Relaxed structures from a DFT study of CH4 adsorbed on amorphous SiO2 with 4.1 F per nm²

They can include metastable forms and reference structures, such as a clean host or a free molecule. Learned potentials proposed many of the starting structures, and made any amorphous part.

A slab (CF6H10O54Si29), relaxed in r2SCAN+rVV10 with the first 34 atoms held:
100
Lattice="12.0481 0 0 -0.1842 12.0409 0 0 0 27" pbc="T T F"
H 6.495 8.504 5
H 1.397 2.37 5.221
H 5.891 4.253 5.189
H 11.44 11.547 5.236
O 0.269 11.591 5.618
O 0.771 2.226 5.933
O 8.161 3.645 6.092
H 10.633 4.226 6.212
Si 6.606 3.958 6.436
Si 6.571 8.685 6.449
Si 0.771 0.764 6.654
O 7.192 10.182 6.744
H 2.94 4.14 6.884
Si 9.444 3.98 7.027
O 5.941 2.668 7.147
O 7.549 7.546 7.092
O 5.076 8.57 7.086
O 2.237 0.405 7.21
O 6.488 5.182 7.481
O 9.145 0.083 7.704
O 11.695 0.874 7.784
O 9.067 5.368 7.81
O 3.884 10.753 7.875
O 9.703 2.679 7.951
Si 7.654 6.183 7.968
Si 7.948 10.878 8
Si 3.326 0.06 8.346
Si 10.2 1.178 8.301
Si 4.285 9.267 8.312
O 8.806 9.659 8.647
O 2.967 8.441 8.835
O 6.863 11.426 9.101
O 5.329 9.28 9.562
O 2.308 11.819 9.685
Si 3.013 4.296 8.329
O 3.007 5.891 8.468
O 4.47 1.165 8.659
Si 5.359 2.516 8.661
O 4.384 3.749 8.988
O 1.805 3.585 9.143
O 7.309 6.454 9.52
Si 2.846 7.024 9.576
O 6.537 2.621 9.783
O 10.346 1.096 9.902
Si 9.181 9.479 10.223
O 1.401 6.8 10.281
O 11.736 3.277 10.544
O 10.659 10.021 10.5
O 4.127 7.036 10.585
O 9.047 3.185 10.749
Si 1.304 3.313 10.662
O 9.005 7.963 10.738
Si 7.102 11.496 10.709
Si 10.457 2.368 10.909
Si 4.97 8.398 10.921
Si 7.615 2.444 10.975
Si 7.663 7.081 10.959
Si 1.999 0.29 11.133
O 7.961 0.869 11.053
O 8.143 10.347 11.099
O 1.962 1.923 11.213
O 0.312 11.82 11.344
O 6.404 7.95 11.522
O 1.701 4.58 11.622
Si 1.174 6.119 11.741
O 5.847 11.363 11.73
Si 11.409 10.613 11.802
O 3.999 9.262 11.876
O 7.982 5.927 12.037
H 4.868 4.856 12.348
O 11.706 6.109 12.343
O 0.234 9.363 12.338
O 2.737 11.612 12.258
O 10.717 1.838 12.401
O 7.109 2.811 12.472
O 1.922 7.186 12.727
O 10.36 11.261 12.873
Si 3.355 10.281 12.961
H 4.007 3.553 13.198
C 4.472 4.532 13.31
Si 1.134 8.482 13.359
Si 5.895 11.388 13.373
Si 10.266 0.715 13.46
Si 8.539 5.682 13.518
F 9.18 4.242 13.585
H 3.727 5.247 13.654
Si 7.377 1.925 13.816
O 6.187 0.844 13.933
O 8.742 1.058 13.855
Si 11.3 6.495 13.885
O 9.705 6.719 13.928
O 2.272 9.495 13.883
F 7.116 10.523 13.853
O 4.54 10.752 13.939
H 5.277 4.476 14.037
O 0.062 7.812 14.385
F 7.378 5.786 14.557
F 11.148 0.863 14.749
F 11.688 5.296 14.824
F 7.297 2.88 15.051

A slab (CF6H10O54Si29), relaxed in r2SCAN+rVV10 with the first 34 atoms held:
100
Lattice="12.0481 0 0 -0.1842 12.0409 0 0 0 27" pbc="T T F"
H 6.495 8.504 5
H 1.397 2.37 5.221
H 5.891 4.253 5.189
H 11.44 11.547 5.236
O 0.269 11.591 5.618
O 0.771 2.226 5.933
O 8.161 3.645 6.092
H 10.633 4.226 6.212
Si 6.606 3.958 6.436
Si 6.571 8.685 6.449
Si 0.771 0.764 6.654
O 7.192 10.182 6.744
H 2.94 4.14 6.884
Si 9.444 3.98 7.027
O 5.941 2.668 7.147
O 7.549 7.546 7.092
O 5.076 8.57 7.086
O 2.237 0.405 7.21
O 6.488 5.182 7.481
O 9.145 0.083 7.704
O 11.695 0.874 7.784
O 9.067 5.368 7.81
O 3.884 10.753 7.875
O 9.703 2.679 7.951
Si 7.654 6.183 7.968
Si 7.948 10.878 8
Si 3.326 0.06 8.346
Si 10.2 1.178 8.301
Si 4.285 9.267 8.312
O 8.806 9.659 8.647
O 2.967 8.441 8.835
O 6.863 11.426 9.101
O 5.329 9.28 9.562
O 2.308 11.819 9.685
Si 3.011 4.294 8.33
O 3 5.889 8.473
O 4.47 1.165 8.659
Si 5.359 2.516 8.661
O 4.383 3.75 8.988
O 1.804 3.578 9.142
O 7.308 6.455 9.52
Si 2.845 7.025 9.578
O 6.537 2.622 9.782
O 10.345 1.096 9.902
Si 9.181 9.479 10.223
O 1.401 6.805 10.287
O 11.736 3.276 10.547
O 10.661 10.02 10.5
O 4.128 7.035 10.585
Si 1.305 3.311 10.663
O 9.005 7.963 10.737
Si 7.101 11.496 10.709
O 9.047 3.184 10.751
Si 10.457 2.367 10.91
Si 4.971 8.397 10.921
Si 7.614 2.446 10.976
Si 7.664 7.08 10.958
Si 2 0.288 11.134
O 7.957 0.871 11.056
O 8.145 10.349 11.099
O 1.962 1.921 11.215
O 0.313 11.817 11.345
O 6.405 7.948 11.522
O 1.706 4.58 11.62
Si 1.177 6.117 11.745
O 5.847 11.359 11.73
Si 11.41 10.61 11.803
O 3.999 9.259 11.878
O 7.988 5.924 12.031
O 11.708 6.102 12.349
O 0.233 9.359 12.34
O 2.738 11.609 12.257
O 10.718 1.834 12.401
O 7.105 2.816 12.472
H 4.651 5.06 12.745
O 1.923 7.182 12.734
O 10.36 11.258 12.874
Si 3.355 10.278 12.962
H 4.174 3.381 13.087
Si 1.133 8.479 13.362
Si 5.894 11.387 13.373
Si 10.263 0.713 13.459
C 4.353 4.362 13.528
Si 8.539 5.672 13.513
F 9.186 4.234 13.578
O 8.739 1.056 13.849
Si 7.375 1.925 13.814
O 6.185 0.844 13.929
Si 11.299 6.49 13.889
O 9.703 6.709 13.932
O 2.271 9.494 13.885
F 7.117 10.524 13.855
O 4.54 10.75 13.94
H 3.438 4.717 14
H 5.139 4.295 14.275
O 0.059 7.81 14.387
F 7.37 5.765 14.543
F 11.141 0.862 14.752
F 11.69 5.294 14.831
F 7.302 2.876 15.053

A slab (CF6H10O54Si29), relaxed in r2SCAN+rVV10 with the first 34 atoms held:
100
Lattice="12.0481 0 0 -0.1842 12.0409 0 0 0 27" pbc="T T F"
H 6.495 8.504 5
H 1.397 2.37 5.221
H 5.891 4.253 5.189
H 11.44 11.547 5.236
O 0.269 11.591 5.618
O 0.771 2.226 5.933
O 8.161 3.645 6.092
H 10.633 4.226 6.212
Si 6.606 3.958 6.436
Si 6.571 8.685 6.449
Si 0.771 0.764 6.654
O 7.192 10.182 6.744
H 2.94 4.14 6.884
Si 9.444 3.98 7.027
O 5.941 2.668 7.147
O 7.549 7.546 7.092
O 5.076 8.57 7.086
O 2.237 0.405 7.21
O 6.488 5.182 7.481
O 9.145 0.083 7.704
O 11.695 0.874 7.784
O 9.067 5.368 7.81
O 3.884 10.753 7.875
O 9.703 2.679 7.951
Si 7.654 6.183 7.968
Si 7.948 10.878 8
Si 3.326 0.06 8.346
Si 10.2 1.178 8.301
Si 4.285 9.267 8.312
O 8.806 9.659 8.647
O 2.967 8.441 8.835
O 6.863 11.426 9.101
O 5.329 9.28 9.562
O 2.308 11.819 9.685
Si 3.009 4.297 8.329
O 3.009 5.892 8.468
O 4.472 1.163 8.659
Si 5.358 2.516 8.66
O 4.378 3.745 8.988
O 1.796 3.593 9.142
O 7.31 6.458 9.519
Si 2.847 7.024 9.577
O 6.538 2.625 9.779
O 10.348 1.101 9.903
Si 9.182 9.482 10.223
O 1.402 6.799 10.283
O 10.661 10.026 10.497
O 11.739 3.281 10.563
O 4.127 7.035 10.585
Si 1.309 3.315 10.665
O 9.008 7.966 10.738
Si 7.101 11.497 10.709
O 9.047 3.185 10.758
Si 10.459 2.369 10.916
Si 4.972 8.396 10.921
Si 7.612 2.448 10.975
Si 7.666 7.082 10.957
Si 2.001 0.291 11.133
O 7.956 0.873 11.053
O 8.145 10.351 11.099
O 1.97 1.923 11.199
O 0.314 11.822 11.35
O 6.407 7.95 11.521
O 1.723 4.582 11.622
Si 1.181 6.116 11.744
O 5.847 11.361 11.73
Si 11.409 10.614 11.802
O 4 9.259 11.878
O 7.99 5.924 12.027
O 11.713 6.094 12.349
O 0.23 9.36 12.338
O 2.74 11.61 12.255
O 10.716 1.832 12.408
O 7.09 2.817 12.468
O 1.924 7.186 12.729
O 10.357 11.258 12.873
Si 3.354 10.279 12.96
Si 1.131 8.48 13.359
Si 5.89 11.39 13.374
Si 10.253 0.709 13.461
Si 8.539 5.669 13.509
F 9.183 4.23 13.573
O 8.726 1.056 13.839
Si 7.364 1.927 13.811
O 6.173 0.848 13.929
H 0.904 2.806 13.938
Si 11.3 6.486 13.887
O 9.704 6.704 13.929
O 2.268 9.496 13.882
F 7.114 10.53 13.858
O 4.537 10.75 13.941
H 2.658 3.075 14.07
H 1.985 1.451 14.341
O 0.057 7.809 14.383
C 1.811 2.519 14.466
F 7.365 5.76 14.534
F 11.111 0.85 14.768
F 11.689 5.293 14.834
F 7.291 2.88 15.048
H 1.687 2.74 15.523

A slab (CF6H10O54Si29), relaxed in r2SCAN+rVV10 with the first 34 atoms held:
100
Lattice="12.0481 0 0 -0.1842 12.0409 0 0 0 27" pbc="T T F"
H 6.495 8.504 5
H 1.397 2.37 5.221
H 5.891 4.253 5.189
H 11.44 11.547 5.236
O 0.269 11.591 5.618
O 0.771 2.226 5.933
O 8.161 3.645 6.092
H 10.633 4.226 6.212
Si 6.606 3.958 6.436
Si 6.571 8.685 6.449
Si 0.771 0.764 6.654
O 7.192 10.182 6.744
H 2.94 4.14 6.884
Si 9.444 3.98 7.027
O 5.941 2.668 7.147
O 7.549 7.546 7.092
O 5.076 8.57 7.086
O 2.237 0.405 7.21
O 6.488 5.182 7.481
O 9.145 0.083 7.704
O 11.695 0.874 7.784
O 9.067 5.368 7.81
O 3.884 10.753 7.875
O 9.703 2.679 7.951
Si 7.654 6.183 7.968
Si 7.948 10.878 8
Si 3.326 0.06 8.346
Si 10.2 1.178 8.301
Si 4.285 9.267 8.312
O 8.806 9.659 8.647
O 2.967 8.441 8.835
O 6.863 11.426 9.101
O 5.329 9.28 9.562
O 2.308 11.819 9.685
Si 3.011 4.298 8.329
O 3.013 5.893 8.465
O 4.472 1.163 8.659
Si 5.358 2.515 8.66
O 4.378 3.745 8.988
O 1.797 3.597 9.144
O 7.311 6.457 9.519
Si 2.849 7.023 9.576
O 6.538 2.625 9.779
O 10.348 1.101 9.903
Si 9.183 9.482 10.223
O 1.405 6.795 10.283
O 10.661 10.027 10.499
O 11.739 3.281 10.562
O 4.129 7.035 10.585
Si 1.309 3.315 10.666
O 9.009 7.966 10.738
Si 7.101 11.497 10.709
O 9.048 3.184 10.759
Si 10.46 2.368 10.916
Si 4.973 8.396 10.921
Si 7.612 2.447 10.975
Si 7.668 7.082 10.957
Si 2.002 0.29 11.133
O 7.956 0.872 11.053
O 8.145 10.35 11.099
O 1.97 1.922 11.198
O 0.315 11.821 11.352
O 6.408 7.95 11.521
O 1.721 4.579 11.629
Si 1.182 6.115 11.745
O 5.847 11.361 11.731
Si 11.409 10.614 11.804
O 4.001 9.258 11.879
O 7.992 5.925 12.028
O 11.713 6.096 12.347
O 0.229 9.36 12.34
O 2.742 11.607 12.253
O 10.719 1.833 12.408
O 7.089 2.817 12.468
O 1.925 7.186 12.729
O 10.358 11.259 12.874
Si 3.355 10.278 12.96
Si 1.132 8.479 13.359
Si 5.89 11.39 13.374
Si 10.254 0.711 13.462
Si 8.54 5.668 13.51
F 9.182 4.228 13.574
O 8.726 1.057 13.838
Si 7.363 1.927 13.811
O 6.174 0.848 13.93
Si 11.302 6.484 13.888
O 9.706 6.7 13.933
O 2.268 9.496 13.883
F 7.114 10.53 13.858
O 4.538 10.749 13.941
H 1.03 2.79 14.01
H 2.811 2.783 13.983
H 1.92 1.298 14.391
O 0.06 7.806 14.384
C 1.927 2.384 14.475
F 7.366 5.76 14.534
F 11.11 0.853 14.769
F 11.694 5.288 14.829
F 7.29 2.88 15.047
H 1.935 2.658 15.527
